Relaxed structures from a DFT study of interstitial Cl in amorphous InGaZnO4 of low density (4.75 g/cm³)

They can include metastable forms and reference structures, such as a clean host or a free molecule. Learned potentials proposed many of the starting structures, and made any amorphous part.

A periodic cell (ClGa24In24O96Zn24, charge -1), relaxed in r2SCAN:
169
Lattice="13.7735 0 0 0 13.7735 0 0 0 13.7735" pbc="T T T"
O 8.614 8.441 0.03
O 11.874 10.573 0.004
O 3.464 9.814 0.1
O 0.894 12.263 0.14
O 11.967 0.174 0.236
Ga 13.111 1.604 0.197
O 8.557 2.183 0.447
O 2.544 7.061 0.37
O 5.673 7.751 0.372
O 5.355 2.801 0.616
Ga 1.875 10.78 0.642
Ga 2.604 5.216 0.681
O 9.87 5.461 0.656
In 10.558 8.93 0.72
Ga 7.455 7.16 0.83
Zn 12.621 12.161 0.776
Zn 4.749 1.017 0.922
O 3.039 0.228 1.044
O 6.817 10.885 0.972
Zn 7.045 12.732 0.957
O 12.358 4.96 1.405
O 7.231 5.351 1.505
O 8.926 13.437 1.623
In 4.044 7.731 1.668
O 13.289 2.141 1.947
O 4.048 5.364 1.916
Zn 5.594 4.183 1.96
O 1.516 4.603 2.135
O 6.168 0.336 2.209
Ga 10.895 5.849 2.153
Ga 13.582 3.947 2.334
O 9.784 10.106 2.256
O 2.298 11.36 2.343
In 8.032 1.445 2.393
O 11.08 7.633 2.358
Zn 7.749 9.972 2.383
O 7.493 8.029 2.557
O 11.94 12.616 2.559
O 4.836 9.502 2.792
In 2.375 13.56 2.924
Zn 12.707 0.519 3.009
O 7.051 3.157 3.095
In 10.057 11.999 3.089
Zn 8.092 4.843 3.254
Ga 3.755 10.875 3.31
O 10.009 4.961 3.531
O 3.199 7.457 3.532
O 3.713 1.418 3.679
In 2.656 5.468 3.684
Zn 10.46 8.772 3.728
O 0.628 0.049 3.847
Ga 5.241 0.364 3.827
O 4.144 12.611 3.931
O 8.062 11.097 4.033
O 13.032 4.224 4.056
O 9.43 2.148 4.248
Ga 7.556 7.576 4.34
O 6.959 5.876 4.495
In 11.143 3.548 4.556
O 4.009 4.161 4.645
In 4.499 8.593 4.716
O 6.732 0.6 4.842
O 12.078 1.367 4.764
O 9.64 13.103 4.843
Zn 7.564 2.446 4.927
O 9.125 8.218 4.984
Zn 7.716 12.75 5.047
Ga 3.258 2.539 5.11
O 3.386 10.309 5.075
Cl 11.32 10.41 5.066
Ga 10.385 0.863 5.301
O 1.483 5.78 5.396
O 1.456 2.621 5.484
O 6.535 8.726 5.554
In 0.339 0.834 5.738
In 5.537 5.01 5.781
In 8.469 10.021 5.855
Zn 3.233 11.978 5.926
In 0.214 4.271 6
O 4.472 7.051 6.085
O 6.743 3.399 6.238
O 1.933 13.366 6.403
O 4.068 1.712 6.527
O 11.917 3.857 6.487
Zn 2.727 6.461 6.649
O 7.459 11.805 6.75
O 10.214 1.505 7.049
Zn 5.793 2.127 7.267
In 5.932 7.809 7.442
O 4.34 12.743 7.367
Ga 3.16 0.435 7.5
O 13.298 1.515 7.575
O 3.517 4.857 7.643
Ga 11.701 2.469 7.696
O 6.062 5.614 7.701
O 9.347 9.881 7.739
Ga 6.118 12.722 7.75
O 6.855 0.628 7.856
Zn 8.711 0.903 8.073
O 0.631 4.275 8.168
O 2.17 7.155 8.405
O 7.683 7.525 8.467
Zn 0.861 2.229 8.836
In 8.579 11.433 8.827
Ga 2.103 5.227 8.886
O 4.968 8.973 8.851
O 2.452 1.16 9.002
O 5.596 2.98 9.019
Ga 4.815 4.652 9.036
Ga 7.379 5.789 8.997
Zn 9.093 8.574 9.146
O 12.624 6.841 9.233
O 9.496 13.195 9.202
O 6.554 11.828 9.271
O 11.447 3.151 9.412
O 8.846 4.985 9.56
Zn 3.446 8.168 9.635
In 0.563 7.879 9.761
O 8.354 1.815 9.934
In 13.063 4.801 9.856
O 3.281 4.447 10.149
Ga 6.467 1.938 10.213
Zn 9.622 3.361 10.247
O 5.937 5.68 10.204
In 6.097 10.077 10.247
O 8.283 10.006 10.402
O 5.371 0.466 10.542
O 1.157 5.88 10.521
Zn 3.434 1.074 10.622
O 0.208 2.866 10.569
O 2.026 9.089 10.594
Ga 9.29 0.344 10.75
O 9.581 7.62 10.811
O 13.001 9.046 11.026
Zn 12.235 2.149 11.102
In 11.624 7.45 11.064
Zn 8.958 5.828 11.341
O 3.625 7.142 11.408
O 10.777 1.016 11.526
O 11.96 5.451 11.479
Ga 2.762 5.435 11.623
O 6.304 8.648 11.779
O 6.482 2.805 11.896
Zn 8.34 8.758 11.94
O 5.339 11.207 11.858
Ga 5.013 12.993 11.901
O 3.159 13.256 11.919
O 3.391 2.307 12.084
Zn 1.486 2.85 12.1
O 9.582 4.079 12.097
In 5.615 6.62 12.072
O 8.46 13.713 12.34
In 2.395 8.479 12.567
Ga 4.817 3.261 12.672
O 7.545 6.074 12.744
O 4.362 5.033 12.79
Ga 12.944 9.415 12.841
Zn 7.162 1.32 12.949
O 0.859 1.247 13.027
O 12.297 2.853 12.95
O 1.744 4.591 12.958
O 11.794 7.935 13.15
In 11.429 4.665 13.258
Ga 2.021 13.636 13.305
O 5.862 13.7 13.403
In 5.592 9.866 13.474
In 10.032 0.604 13.586
O 0.839 9.441 13.623
In 8.241 4.268 13.716

A periodic cell (ClGa24In24O96Zn24, charge -1), relaxed in HSE06:
169
Lattice="13.7735 0 0 0 13.7735 0 0 0 13.7735" pbc="T T T"
O 8.633 8.441 0.02
O 3.451 9.828 0.065
O 0.881 12.243 0.113
O 11.935 0.185 0.215
Ga 13.089 1.603 0.238
O 8.521 2.2 0.388
O 2.517 7.081 0.39
O 5.658 7.756 0.376
O 5.367 2.788 0.584
Ga 1.862 10.771 0.629
Ga 2.488 5.252 0.745
O 9.884 5.444 0.678
In 10.564 8.966 0.711
Zn 4.702 1.008 0.847
Ga 7.444 7.192 0.818
Zn 12.595 12.173 0.753
O 6.795 10.862 0.95
Zn 7.022 12.705 0.877
O 3 0.228 1.03
O 12.347 4.967 1.446
O 7.219 5.368 1.469
O 8.87 13.473 1.597
In 4.037 7.704 1.673
Zn 5.574 4.23 1.85
O 3.989 5.347 1.905
O 13.276 2.131 1.985
O 6.066 0.286 2.143
O 1.444 4.631 2.196
Ga 10.9 5.898 2.158
O 9.803 10.151 2.24
In 7.859 1.417 2.268
O 11.099 7.68 2.339
O 2.293 11.353 2.322
Ga 13.523 3.929 2.403
Zn 7.78 9.998 2.366
O 7.503 8.049 2.544
O 11.93 12.637 2.535
O 4.784 9.48 2.801
In 2.389 13.552 2.912
Zn 12.748 0.49 3.094
O 7.13 3.154 3.054
In 10.081 12.021 3.122
Zn 8.091 4.878 3.218
Ga 3.72 10.863 3.319
O 3.209 7.419 3.536
O 9.99 5.106 3.57
O 3.713 1.408 3.689
In 2.628 5.459 3.722
Zn 10.478 8.809 3.723
Ga 5.226 0.342 3.804
O 0.691 0.02 3.882
O 4.13 12.595 3.935
O 8.106 11.118 4.034
O 12.986 4.205 4.127
Ga 7.554 7.597 4.325
O 9.573 2.303 4.468
O 6.947 5.9 4.462
O 6.788 0.617 4.697
In 11.07 3.751 4.697
O 3.973 4.16 4.674
In 4.473 8.585 4.72
O 9.654 13.208 4.801
O 12.194 1.23 4.879
Zn 7.651 2.449 4.891
O 9.118 8.254 4.961
Ga 3.252 2.518 5.123
O 3.358 10.29 5.079
Cl 11.362 10.44 5.06
Zn 7.764 12.783 5.054
Ga 10.473 0.906 5.368
O 1.462 5.758 5.428
O 1.455 2.591 5.518
O 6.519 8.723 5.542
In 5.547 5.008 5.735
In 0.351 0.79 5.788
In 8.442 10.028 5.845
Zn 3.2 11.939 5.967
O 6.709 3.376 6.15
In 0.23 4.232 6.051
O 4.463 7.056 6.086
O 4.065 1.675 6.527
O 1.913 13.32 6.475
O 11.937 3.876 6.578
Zn 2.719 6.459 6.67
O 7.46 11.809 6.727
O 10.28 1.454 7.144
Zn 5.803 2.124 7.23
In 5.933 7.788 7.428
O 4.347 12.722 7.373
Ga 3.165 0.41 7.519
O 13.33 1.523 7.63
O 3.504 4.877 7.672
O 6.064 5.593 7.651
O 9.339 9.883 7.709
Ga 6.126 12.71 7.743
O 6.874 0.613 7.8
Ga 11.735 2.456 7.762
Zn 8.73 0.866 8.097
O 0.646 4.279 8.212
O 2.158 7.165 8.42
O 7.723 7.478 8.366
In 8.588 11.406 8.824
Zn 0.878 2.227 8.884
Ga 2.11 5.238 8.922
Ga 7.391 5.762 8.93
O 5.001 8.936 8.861
O 2.468 1.154 9.011
O 5.62 2.988 8.982
Ga 4.819 4.651 9.023
Zn 9.091 8.545 9.102
O 6.571 11.796 9.244
O 9.496 13.149 9.231
O 12.639 6.821 9.262
O 11.467 3.162 9.463
O 8.825 4.942 9.54
Zn 3.44 8.178 9.637
In 0.563 7.873 9.77
O 8.345 1.776 9.941
In 13.09 4.801 9.9
O 5.949 5.721 10.141
Ga 6.453 1.918 10.172
O 3.307 4.459 10.165
In 6.105 10.066 10.243
Zn 9.619 3.336 10.258
O 8.276 9.968 10.367
O 5.359 0.445 10.504
Zn 3.428 1.065 10.636
O 0.218 2.876 10.612
O 1.185 5.89 10.551
O 2.016 9.081 10.602
Ga 9.295 0.316 10.762
O 9.599 7.604 10.777
O 12.991 9.043 11.011
Zn 12.236 2.16 11.145
In 11.632 7.443 11.071
Zn 8.956 5.82 11.3
O 3.638 7.163 11.432
O 10.746 1.045 11.54
O 12.02 5.472 11.534
Ga 2.811 5.443 11.648
O 6.461 2.782 11.842
O 6.314 8.65 11.786
O 5.329 11.192 11.835
Zn 8.356 8.734 11.921
Ga 4.992 12.973 11.864
O 3.143 13.249 11.919
In 5.642 6.622 12.025
O 3.391 2.299 12.098
Zn 1.488 2.848 12.146
O 9.602 4.106 12.094
O 8.467 13.68 12.346
Ga 4.825 3.263 12.641
In 2.389 8.482 12.567
O 4.435 5.038 12.734
O 7.558 6.084 12.72
Ga 12.938 9.427 12.82
Zn 7.159 1.31 12.881
O 12.287 2.86 12.996
O 1.791 4.596 12.978
O 0.835 1.248 13.061
O 11.779 7.963 13.139
In 11.444 4.676 13.281
Ga 1.987 13.623 13.295
O 5.85 13.698 13.345
In 5.566 9.854 13.458
In 10.007 0.615 13.591
O 0.827 9.434 13.61
In 8.268 4.296 13.702
O 11.861 10.587 13.739
